Relaxed crystal structures

Ba4AgI3 (P2/c), relaxed in r2SCAN+rVV10:
{"group": "P2/c", "cell": {"a": 8.759, "b": 9.821, "c": 8.319, "beta": 109.18}, "sites": [["Ag", "2e", 0, 0.125, 0.25], ["Ba", "4g", 0.2302, 0.1169, 0.0021], ["Ba", "4g", 0.2384, 0.3629, 0.49], ["I", "2e", 0, 0.6204, 0.25], ["I", "2f", 0.5, 0.3835, 0.25], ["I", "2f", 0.5, 0.8724, 0.25]]}

Cs4AgI3 (P4/mmm), relaxed in r2SCAN+rVV10:
{"group": "P4/mmm", "cell": {"a": 4.509, "c": 18.039}, "sites": [["Ag", "1a", 0, 0, 0], ["Cs", "2h", 0.5, 0.5, 0.1218], ["I", "2g", 0, 0, 0.2468], ["Cs", "2h", 0.5, 0.5, 0.3735], ["I", "1b", 0, 0, 0.5]]}

Cs5AgI4 (P4/m), relaxed in r2SCAN+rVV10:
{"group": "P4/m", "cell": {"a": 10.109, "c": 4.513}, "sites": [["Ag", "1a", 0, 0, 0], ["I", "4j", 0.3981, 0.1991, 0], ["Cs", "4k", 0.0987, 0.2973, 0.5], ["Cs", "1d", 0.5, 0.5, 0.5]]}

Sr2AgAsI2 (P63/mmc), relaxed in r2SCAN+rVV10:
{"group": "P6_3/mmc", "cell": {"a": 4.565, "c": 22.689}, "sites": [["Ag", "2c", "1/3", "2/3", 0.25], ["As", "2d", "1/3", "2/3", 0.75], ["Sr", "4e", 0, 0, 0.1585], ["I", "4f", "1/3", "2/3", 0.0746]]}

Sr2AgAsI2 (P63/mmc), relaxed in r2SCANh:
{"group": "P6_3/mmc", "cell": {"a": 4.594, "c": 23.304}, "sites": [["Ag", "2c", "1/3", "2/3", 0.25], ["As", "2d", "1/3", "2/3", 0.75], ["Sr", "4e", 0, 0, 0.1606], ["I", "4f", "1/3", "2/3", 0.0791]]}

Cs9Ag3As2I6 (R-3m), relaxed in r2SCAN+rVV10:
{"group": "R-3m", "cell": {"a": 6.358, "c": 71.745}, "sites": [["Ag", "9e", 0.5, 0, 0], ["As", "6c", 0, 0, 0.3086], ["Cs", "6c", 0, 0, 0.0264], ["Cs", "6c", 0, 0, 0.3844], ["Cs", "6c", 0, 0, 0.2406], ["Cs", "6c", 0, 0, 0.1303], ["Cs", "3b", 0, 0, 0.5], ["I", "6c", 0, 0, 0.0764], ["I", "6c", 0, 0, 0.4442], ["I", "6c", 0, 0, 0.1852]]}

Cs9Ag3Sb2I6 (R-3m), relaxed in r2SCAN+rVV10:
{"group": "R-3m", "cell": {"a": 6.485, "c": 71.22}, "sites": [["Ag", "9e", 0.5, 0, 0], ["Sb", "6c", 0, 0, 0.3056], ["Cs", "6c", 0, 0, 0.0269], ["Cs", "6c", 0, 0, 0.3873], ["Cs", "6c", 0, 0, 0.2407], ["Cs", "6c", 0, 0, 0.1307], ["Cs", "3b", 0, 0, 0.5], ["I", "6c", 0, 0, 0.0772], ["I", "6c", 0, 0, 0.4445], ["I", "6c", 0, 0, 0.1853]]}

Cs7Rb2Ag3As2I6 (R-3m), relaxed in r2SCAN+rVV10:
{"group": "R-3m", "cell": {"a": 6.296, "c": 70.82}, "sites": [["Ag", "9e", 0.5, 0, 0], ["As", "6c", 0, 0, 0.308], ["Rb", "6c", 0, 0, 0.0255], ["Cs", "6c", 0, 0, 0.3841], ["Cs", "6c", 0, 0, 0.2424], ["Cs", "6c", 0, 0, 0.1295], ["Cs", "3b", 0, 0, 0.5], ["I", "6c", 0, 0, 0.0743], ["I", "6c", 0, 0, 0.4432], ["I", "6c", 0, 0, 0.1856]]}

Cs7K2Ag3As2I6 (R-3m), relaxed in r2SCAN+rVV10:
{"group": "R-3m", "cell": {"a": 6.247, "c": 70.258}, "sites": [["Ag", "9e", 0.5, 0, 0], ["As", "6c", 0, 0, 0.3076], ["K", "6c", 0, 0, 0.0249], ["Cs", "6c", 0, 0, 0.3836], ["Cs", "6c", 0, 0, 0.2438], ["Cs", "6c", 0, 0, 0.1288], ["Cs", "3b", 0, 0, 0.5], ["I", "6c", 0, 0, 0.0726], ["I", "6c", 0, 0, 0.4424], ["I", "6c", 0, 0, 0.1859]]}

Cs7K2Ag3As2I6 (R-3m), relaxed in r2SCAN+rVV10:
{"group": "R-3m", "cell": {"a": 6.267, "c": 138.981}, "sites": [["Ag", "18h", 0.5009, 0.4991, 0.3081], ["As", "6c", 0, 0, 0.3458], ["As", "6c", 0, 0, 0.0382], ["K", "6c", 0, 0, 0.322], ["K", "6c", 0, 0, 0.296], ["Cs", "3a", 0, 0, 0], ["Cs", "6c", 0, 0, 0.3838], ["Cs", "6c", 0, 0, 0.0701], ["Cs", "6c", 0, 0, 0.2435], ["Cs", "6c", 0, 0, 0.4422], ["Cs", "6c", 0, 0, 0.1282], ["Cs", "6c", 0, 0, 0.1859], ["Cs", "3b", 0, 0, 0.5], ["I", "6c", 0, 0, 0.2718], ["I", "6c", 0, 0, 0.4133], ["I", "6c", 0, 0, 0.0993], ["I", "6c", 0, 0, 0.2148], ["I", "6c", 0, 0, 0.4711], ["I", "6c", 0, 0, 0.157]]}

Cs7K2Ag3As2I6 (R-3m), relaxed in r2SCAN+rVV10:
{"group": "R-3m", "cell": {"a": 6.316, "c": 71.167}, "sites": [["Ag", "9e", 0.5, 0, 0], ["As", "6c", 0, 0, 0.3081], ["Cs", "6c", 0, 0, 0.0262], ["K", "6c", 0, 0, 0.3825], ["Cs", "6c", 0, 0, 0.2417], ["Cs", "6c", 0, 0, 0.1299], ["Cs", "3b", 0, 0, 0.5], ["I", "6c", 0, 0, 0.0753], ["I", "6c", 0, 0, 0.4433], ["I", "6c", 0, 0, 0.1855]]}
